Relaxed crystal structures

ZrP2O6F2 (P-3m1), relaxed in r2SCAN+rVV10:
{"group": "P-3m1", "cell": {"a": 5.464, "c": 5.696}, "sites": [["Zr", "1a", 0, 0, 0], ["P", "2d", "1/3", "2/3", 0.277], ["O", "6i", 0.1796, 0.8204, 0.2066], ["F", "2d", "1/3", "2/3", 0.5489]]}

CaZrF6 (Fm-3m), relaxed in r2SCAN+rVV10:
{"group": "Fm-3m", "cell": {"a": 8.509}, "sites": [["Zr", "4a", 0, 0, 0], ["Ca", "4b", 0.5, 0.5, 0.5], ["F", "24e", 0.2365, 0, 0]]}

CaZrF6 (R-3), relaxed in r2SCAN+rVV10:
{"group": "R-3", "cell": {"a": 5.358, "c": 15.331}, "sites": [["Zr", "3a", 0, 0, 0], ["Ca", "3b", 0, 0, 0.5], ["F", "18f", 0.291, 0.3152, 0.0774]]}

Ba2ZrO3F2 (I-4m2), relaxed in r2SCAN+rVV10:
{"group": "I-4m2", "cell": {"a": 3.991, "c": 16.984}, "sites": [["Zr", "2a", 0, 0, 0], ["Ba", "4e", 0, 0, 0.3448], ["F", "4e", 0, 0, 0.1254], ["O", "4f", 0, 0.5, -0.0241], ["O", "2c", 0, 0.5, 0.25]]}

Ba2ZrO3F2 (Imm2), relaxed in r2SCAN+rVV10:
{"group": "Imm2", "cell": {"a": 4.122, "b": 4.108, "c": 15.546}, "sites": [["Zr", "2a", 0, 0, 0.008], ["Ba", "2a", 0, 0, 0.3651], ["Ba", "2a", 0, 0, 0.6513], ["O", "2a", 0, 0, 0.1333], ["F", "2a", 0, 0, 0.8609], ["O", "2b", 0, 0.5, 0.9852], ["O", "2b", 0, 0.5, 0.4932], ["F", "2b", 0, 0.5, 0.256]]}

Zr2WO6F2 (Cmm2), relaxed in r2SCAN+rVV10:
{"group": "Cmm2", "cell": {"a": 6.743, "b": 10.297, "c": 4.144}, "sites": [["W", "2a", 0, 0, 0.065], ["Zr", "4e", 0, 0.3138, -0.0419], ["O", "8f", 0.1856, 0.1363, -0.0184], ["O", "2b", 0, 0.5, -0.0705], ["O", "2a", 0, 0, 0.4829], ["F", "4e", 0, 0.2983, 0.4609]]}

Zr2MoO6F2 (Cmm2), relaxed in r2SCAN+rVV10:
{"group": "Cmm2", "cell": {"a": 6.737, "b": 10.252, "c": 4.165}, "sites": [["Mo", "2a", 0, 0, 0.07], ["Zr", "4e", 0, 0.3129, -0.0457], ["O", "8f", 0.1858, 0.1359, -0.0204], ["O", "2b", 0, 0.5, -0.0791], ["O", "2a", 0, 0, 0.4787], ["F", "4e", 0, 0.2985, 0.457]]}

ZrNb2O6F2 (Cm), relaxed in r2SCAN+rVV10:
{"group": "Cm", "cell": {"a": 10.311, "b": 6.698, "c": 4.1, "beta": 90.3}, "sites": [["Nb", "2a", 0, 0, 0], ["Zr", "2a", 0.3145, 0, 0.0679], ["Nb", "2a", 0.6858, 0, 0.119], ["O", "4b", 0.1378, 0.1894, 0.0572], ["O", "4b", 0.858, 0.1851, 0.0594], ["O", "2a", 0.504, 0, 0.0725], ["F", "2a", 0.0008, 0, 0.5261], ["F", "2a", 0.2965, 0, 0.5658], ["O", "2a", 0.698, 0, 0.552]]}

ZrV2O6F2 (P-3m1), relaxed in r2SCAN+rVV10:
{"group": "P-3m1", "cell": {"a": 5.697, "c": 5.847}, "sites": [["Zr", "1a", 0, 0, 0], ["V", "2d", "1/3", "2/3", 0.2969], ["O", "6i", 0.1727, 0.8273, 0.2037], ["F", "2d", "1/3", "2/3", 0.5952]]}

ZrV2O6F2 (C2/m), relaxed in r2SCAN+rVV10:
{"group": "C2/m", "cell": {"a": 9.691, "b": 5.731, "c": 5.627, "beta": 91.54}, "sites": [["Zr", "2a", 0, 0, 0], ["V", "4i", 0.3291, 0, 0.3016], ["O", "4i", 0.1567, 0, 0.2617], ["O", "8j", 0.1072, 0.2575, 0.8215], ["F", "4i", 0.3655, 0, 0.6072]]}

ZrV2O6F2 (P-3m1), relaxed in r2SCAN:
{"group": "P-3m1", "cell": {"a": 5.68, "c": 6.375}, "sites": [["Zr", "1a", 0, 0, 0], ["V", "2d", "1/3", "2/3", 0.277], ["O", "6i", 0.1727, 0.8273, 0.1885], ["F", "2d", "1/3", "2/3", 0.5508]]}

ZrV2O6F2 (C2/m), relaxed in r2SCAN+D4:
{"group": "C2/m", "cell": {"a": 9.795, "b": 5.691, "c": 6.085, "beta": 90.9}, "sites": [["Zr", "2a", 0, 0, 0], ["V", "4i", 0.3317, 0, 0.287], ["O", "4i", 0.1652, 0, 0.2188], ["O", "8j", 0.0951, 0.2583, 0.8157], ["F", "4i", 0.3483, 0, 0.573]]}
